Relaxed structures: P63/mmc Ti(0001) on F-43m ZnS(111)B

7 cells of Ti(0001) on 4 of ZnS(111)B, with [1-540] along [10-1]; the film is strained by −2.0% and −2.0% in the plane and +1.3% along its normal. The learned potential PET-MAD placed the film on the substrate, for up to three pairs of terminations. DFT then relaxed up to 6 Å on each side of the interface, with the rest of the substrate held and the rest of the film rigid, and the same atoms of each slab alone.

The interface (S32Ti35Zn32), relaxed in r2SCAN+rVV10:
99
Lattice="7.595 0 0 3.7975 6.5775 0 0 0 50.4" pbc="T T F"
S 5.033 0.703 7.656
Zn 3.96 1.877 9.249
Zn 9.3 5.765 9.258
Zn 7.683 2.244 9.957
S 2.047 3.372 10.012
Zn 5.662 5.463 10.224
S 7.522 0.006 10.354
S 5.664 3.227 10.35
S 7.532 6.544 10.624
Zn 1.961 3.324 12.44
Zn 7.583 0.013 12.703
Zn 5.701 3.275 12.702
Zn 7.558 6.557 12.88
S 7.644 4.317 13.45
S 3.797 4.386 13.43
S 5.692 1.096 13.49
S 1.864 1.172 13.451
Zn 1.899 1.096 15.781
Zn 5.696 1.096 15.781
Zn 3.798 4.385 15.781
Zn 7.595 4.385 15.781
S 3.798 2.192 16.556
S 7.595 2.192 16.556
S 5.696 5.481 16.556
S 9.494 5.481 16.556
Zn 3.798 2.192 18.882
Zn 7.595 2.192 18.882
Zn 5.696 5.481 18.882
Zn 9.494 5.481 18.882
S 0 0 19.657
S 3.798 0 19.657
S 1.899 3.289 19.657
S 5.696 3.289 19.657
Zn 0 0 21.983
Zn 3.798 0 21.983
Zn 1.899 3.289 21.983
Zn 5.696 3.289 21.983
S 1.899 1.096 22.758
S 5.696 1.096 22.758
S 3.798 4.385 22.758
S 7.595 4.385 22.758
Zn 1.899 1.096 25.083
Zn 5.696 1.096 25.083
Zn 3.798 4.385 25.083
Zn 7.595 4.385 25.083
S 3.798 2.192 25.858
S 7.595 2.192 25.858
S 5.696 5.481 25.858
S 9.494 5.481 25.858
Zn 3.755 2.173 28.161
Zn 7.634 2.164 28.161
Zn 5.702 5.528 28.161
Zn 9.495 5.481 28.261
S 5.697 3.289 28.855
S 0.031 0.01 29
S 3.774 0.021 29
S 1.893 3.257 29
Zn 5.698 3.289 31.088
Zn 0.621 0.326 31.283
Zn 3.204 0.373 31.282
Zn 1.873 2.587 31.283
S 5.721 0.889 31.814
S 3.607 4.467 31.819
S 7.766 4.507 31.819
Ti 6.95 2.257 33.37
Ti 4.184 2.725 33.375
Ti 5.971 4.883 33.378
Ti 1.902 1.095 33.536
Ti 9.179 3.91 33.678
Ti 11.016 5.989 33.677
Ti 8.297 6.541 33.673
Ti 5.225 1.702 35.763
Ti 7.313 3.664 35.766
Ti 4.569 4.494 35.768
Ti 7.874 0.889 35.867
Ti 2.543 2.606 35.868
Ti 6.696 6.365 35.867
Ti 9.501 5.481 35.966
Ti 4.618 0.155 38.21
Ti 1.905 1.095 38.21
Ti 6.788 2.034 38.21
Ti 4.075 2.974 38.21
Ti 8.958 3.913 38.21
Ti 6.245 4.853 38.21
Ti 3.533 5.793 38.21
Ti 7.872 0.785 40.595
Ti 5.159 1.725 40.595
Ti 2.447 2.664 40.595
Ti 7.329 3.604 40.595
Ti 4.617 4.544 40.595
Ti 9.499 5.483 40.595
Ti 6.787 6.423 40.595
Ti 4.616 0.161 42.794
Ti 1.903 1.1 42.794
Ti 6.786 2.04 42.794
Ti 4.074 2.98 42.794
Ti 8.956 3.919 42.794
Ti 6.244 4.859 42.794
Ti 3.531 5.799 42.794

The strained slab of P63/mmc Ti(0001) alone (Ti35), relaxed in r2SCAN+rVV10:
35
Lattice="7.595 0 0 3.7975 6.5775 0 0 0 22.4" pbc="T T F"
Ti 4.621 0.154 6.611
Ti 1.909 1.094 6.611
Ti 6.792 2.034 6.612
Ti 4.078 2.973 6.611
Ti 8.961 3.913 6.609
Ti 6.248 4.853 6.611
Ti 3.536 5.792 6.611
Ti 7.877 0.779 8.799
Ti 5.164 1.719 8.798
Ti 2.451 2.66 8.799
Ti 7.335 3.599 8.798
Ti 4.622 4.538 8.799
Ti 9.504 5.478 8.798
Ti 6.792 6.418 8.799
Ti 4.624 0.157 11.2
Ti 1.912 1.096 11.2
Ti 6.794 2.036 11.2
Ti 4.082 2.976 11.2
Ti 8.964 3.915 11.2
Ti 6.252 4.855 11.2
Ti 3.539 5.795 11.2
Ti 7.879 0.787 13.585
Ti 5.166 1.727 13.585
Ti 2.454 2.667 13.585
Ti 7.336 3.606 13.585
Ti 4.624 4.546 13.585
Ti 9.506 5.485 13.585
Ti 6.794 6.425 13.585
Ti 4.623 0.163 15.784
Ti 1.91 1.102 15.784
Ti 6.793 2.042 15.784
Ti 4.08 2.982 15.784
Ti 8.963 3.921 15.784
Ti 6.25 4.861 15.784
Ti 3.538 5.801 15.784

The interface (S32Ti35Zn32), relaxed in r2SCAN+rVV10:
99
Lattice="7.595 0 0 3.7975 6.5775 0 0 0 48" pbc="T T F"
Zn 5.695 1.235 7.2
Zn 3.918 4.321 7.198
Zn 7.482 4.325 7.2
S 3.657 2.116 7.298
S 7.733 2.116 7.3
S 9.497 5.485 7.343
S 5.697 5.645 7.303
Zn 3.785 2.186 9.62
Zn 7.609 2.187 9.621
Zn 5.697 5.496 9.622
Zn 9.496 5.483 9.72
S 0.006 0.004 10.448
S 3.794 0.004 10.448
S 1.9 3.284 10.448
S 5.697 3.288 10.432
Zn 0 0 12.766
Zn 3.798 0 12.766
Zn 1.899 3.289 12.766
Zn 5.696 3.289 12.766
S 1.899 1.096 13.541
S 5.696 1.096 13.541
S 3.798 4.385 13.541
S 7.595 4.385 13.541
Zn 1.899 1.096 15.867
Zn 5.696 1.096 15.867
Zn 3.798 4.385 15.867
Zn 7.595 4.385 15.867
S 3.798 2.192 16.642
S 7.595 2.192 16.642
S 5.696 5.481 16.642
S 9.494 5.481 16.642
Zn 3.798 2.192 18.968
Zn 7.595 2.192 18.968
Zn 5.696 5.481 18.968
Zn 9.494 5.481 18.968
S 0 0 19.743
S 3.798 0 19.743
S 1.899 3.289 19.743
S 5.696 3.289 19.743
Zn 0 0 22.068
Zn 3.798 0 22.068
Zn 1.899 3.289 22.068
Zn 5.696 3.289 22.068
S 1.899 1.096 22.843
S 5.696 1.096 22.843
S 3.798 4.385 22.843
S 7.595 4.385 22.843
Zn 2.049 1.127 25.09
Zn 5.663 1.151 25.194
Zn 3.807 4.32 25.198
Zn 7.649 4.411 25.193
S 7.73 2.157 25.829
S 5.721 5.548 25.9
S 3.791 2.184 25.992
S 9.52 5.517 26.118
Zn 7.856 2.044 28.099
S 5.681 3.106 28.082
Zn 5.674 5.477 28.186
Zn 9.438 5.511 28.44
S 0.075 0.01 29.338
S 9.403 3.412 29.569
S 7.462 6.369 29.67
Zn 4.467 2.358 29.846
Zn 6.758 3.615 29.975
Ti 5.365 5.707 31.49
Ti 6.5 0.19 31.611
Ti 8.47 2.02 31.61
Ti 8.142 4.832 31.724
Ti 3.112 3.715 31.788
Ti 3.737 0.995 31.912
Ti 5.763 2.896 32.133
Ti 1.96 0.708 33.912
Ti 3.751 5.358 33.879
Ti 9.013 3.469 34.017
Ti 6.455 4.635 34.012
Ti 8.694 6.335 34.023
Ti 6.975 1.574 34.092
Ti 4.133 2.572 34.195
Ti 6.409 0.072 36.399
Ti 3.696 1.012 36.399
Ti 8.579 1.951 36.399
Ti 5.866 2.891 36.399
Ti 3.154 3.831 36.399
Ti 8.036 4.77 36.399
Ti 5.324 5.71 36.399
Ti 2.068 0.703 38.785
Ti 6.95 1.642 38.785
Ti 4.238 2.582 38.785
Ti 9.12 3.521 38.785
Ti 6.408 4.461 38.785
Ti 3.695 5.401 38.785
Ti 8.578 6.34 38.785
Ti 6.407 0.078 40.984
Ti 3.695 1.018 40.984
Ti 8.577 1.957 40.984
Ti 5.865 2.897 40.984
Ti 3.152 3.837 40.984
Ti 8.035 4.776 40.984
Ti 5.322 5.716 40.984
